Relaxed crystal structures

Pb9(ClO4)2F16 (R-3), relaxed in r2SCAN+rVV10:
{"group": "R-3", "cell": {"a": 7.328, "c": 36.784}, "sites": [["Pb", "3a", 0, 0, 0], ["Pb", "6c", 0, 0, 0.3419], ["Pb", "18f", 0.0088, 0.36, 0.4181], ["Cl", "6c", 0, 0, 0.1584], ["O", "6c", 0, 0, 0.198], ["O", "18f", 0.0359, 0.8337, 0.1454], ["F", "6c", 0, 0, 0.068], ["F", "6c", 0, 0, 0.2732], ["F", "18f", 0.0058, 0.2374, 0.5986], ["F", "18f", 0.0068, 0.3563, 0.3549]]}

Ag3Pb2Cl7 (Cmc21), relaxed in r2SCAN+rVV10:
{"group": "Cmc2_1", "cell": {"a": 23.829, "b": 6.685, "c": 7.351}, "sites": [["Ag", "4a", 0, 0.3864, 0], ["Ag", "8b", 0.2208, 0.2455, 0.2264], ["Pb", "8b", 0.0962, 0.1943, 0.5999], ["Cl", "4a", 0, 0.0354, 0.8627], ["Cl", "8b", 0.0743, 0.4227, 0.2675], ["Cl", "8b", 0.1633, 0.071, 0.894], ["Cl", "8b", 0.1981, 0.4115, 0.5433]]}

Pb(BF4)Cl (Pmn21), relaxed in r2SCAN+rVV10:
{"group": "Pmn2_1", "cell": {"a": 5.119, "b": 8.937, "c": 4.412}, "sites": [["Pb", "2a", 0, 0.1959, 0], ["B", "2a", 0, 0.6309, 0.0853], ["Cl", "2a", 0, 0.9735, 0.4947], ["F", "2a", 0, 0.4869, 0.9711], ["F", "2a", 0, 0.6333, 0.3999], ["F", "4b", 0.2256, 0.7087, 0.984]]}

Pb2IClF2 (P4mm), relaxed in r2SCAN+rVV10:
{"group": "P4mm", "cell": {"a": 4.144, "c": 8.055}, "sites": [["Pb", "1a", 0, 0, 0], ["Pb", "1b", 0.5, 0.5, 0.3615], ["I", "1a", 0, 0, 0.5658], ["Cl", "1b", 0.5, 0.5, 0.885], ["F", "2c", 0.5, 0, 0.1893]]}

Ba3Pb2(BO3)3Cl (C2221), relaxed in r2SCAN+rVV10:
{"group": "C222_1", "cell": {"a": 10.438, "b": 14.206, "c": 7.942}, "sites": [["Ba", "4a", 0.2345, 0, 0], ["Ba", "4b", 0, 0.3499, 0.25], ["Ba", "4b", 0, 0.6445, 0.25], ["Pb", "8c", 0.1448, 0.1202, 0.4232], ["B", "4a", 0.6245, 0, 0], ["B", "8c", 0.2084, 0.2172, 0.0428], ["O", "4a", 0.4925, 0, 0], ["O", "8c", 0.1309, 0.1622, 0.1437], ["O", "8c", 0.1627, 0.3032, 0.9887], ["O", "8c", 0.1712, 0.3124, 0.4959], ["O", "8c", 0.189, 0.4936, 0.8472], ["Cl", "4b", 0, 0.9368, 0.25]]}

Ag3Pb2Cl7 (Cm), relaxed in r2SCAN+rVV10:
{"group": "Cm", "cell": {"a": 12.636, "b": 4.065, "c": 11.655, "beta": 106.39}, "sites": [["Ag", "2a", 0.02, 0, 0], ["Ag", "2a", 0.1183, 0, 0.4383], ["Ag", "2a", 0.8914, 0, 0.5681], ["Pb", "2a", 0.3266, 0, 0.2225], ["Pb", "2a", 0.7138, 0, 0.8102], ["Cl", "2a", 0.4829, 0, 0.467], ["Cl", "2a", 0.27, 0, 0.6399], ["Cl", "2a", 0.7373, 0, 0.3548], ["Cl", "2a", 0.3619, 0, 0.9531], ["Cl", "2a", 0.6719, 0, 0.0434], ["Cl", "2a", 0.9854, 0, 0.2129], ["Cl", "2a", 0.0411, 0, 0.7774]]}

Na3Sr2Cl7 (Cm), no spin, relaxed in r2SCAN+rVV10:
{"group": "Cm", "cell": {"a": 12.919, "b": 4.009, "c": 11.797, "beta": 106.27}, "sites": [["Na", "2a", 0.02, 0, 0], ["Na", "2a", 0.1217, 0, 0.4287], ["Na", "2a", 0.8972, 0, 0.5681], ["Sr", "2a", 0.3268, 0, 0.2145], ["Sr", "2a", 0.7131, 0, 0.8045], ["Cl", "2a", 0.4958, 0, 0.4787], ["Cl", "2a", 0.2706, 0, 0.6444], ["Cl", "2a", 0.7458, 0, 0.3552], ["Cl", "2a", 0.3609, 0, 0.9519], ["Cl", "2a", 0.6785, 0, 0.0511], ["Cl", "2a", 0.9848, 0, 0.2113], ["Cl", "2a", 0.0467, 0, 0.7819]]}

Pb2IClF2 (P4/nmm), relaxed in r2SCAN+rVV10:
{"group": "P4/nmm", "origin": 2, "cell": {"a": 4.147, "c": 16.194}, "sites": [["Pb", "2c", 0.25, 0.25, 0.1282], ["Pb", "2c", 0.25, 0.25, 0.6921], ["Cl", "2c", 0.25, 0.25, 0.9346], ["I", "2c", 0.25, 0.25, 0.4067], ["F", "4f", 0.75, 0.25, 0.218]]}

BaPbCl2F2 (P4/nmm), relaxed in r2SCAN+rVV10:
{"group": "P4/nmm", "origin": 2, "cell": {"a": 4.244, "c": 14.29}, "sites": [["Pb", "2c", 0.25, 0.25, 0.1416], ["Ba", "2c", 0.25, 0.25, 0.6525], ["Cl", "2c", 0.25, 0.25, 0.9276], ["Cl", "2c", 0.25, 0.25, 0.425], ["F", "4f", 0.75, 0.25, 0.2407]]}
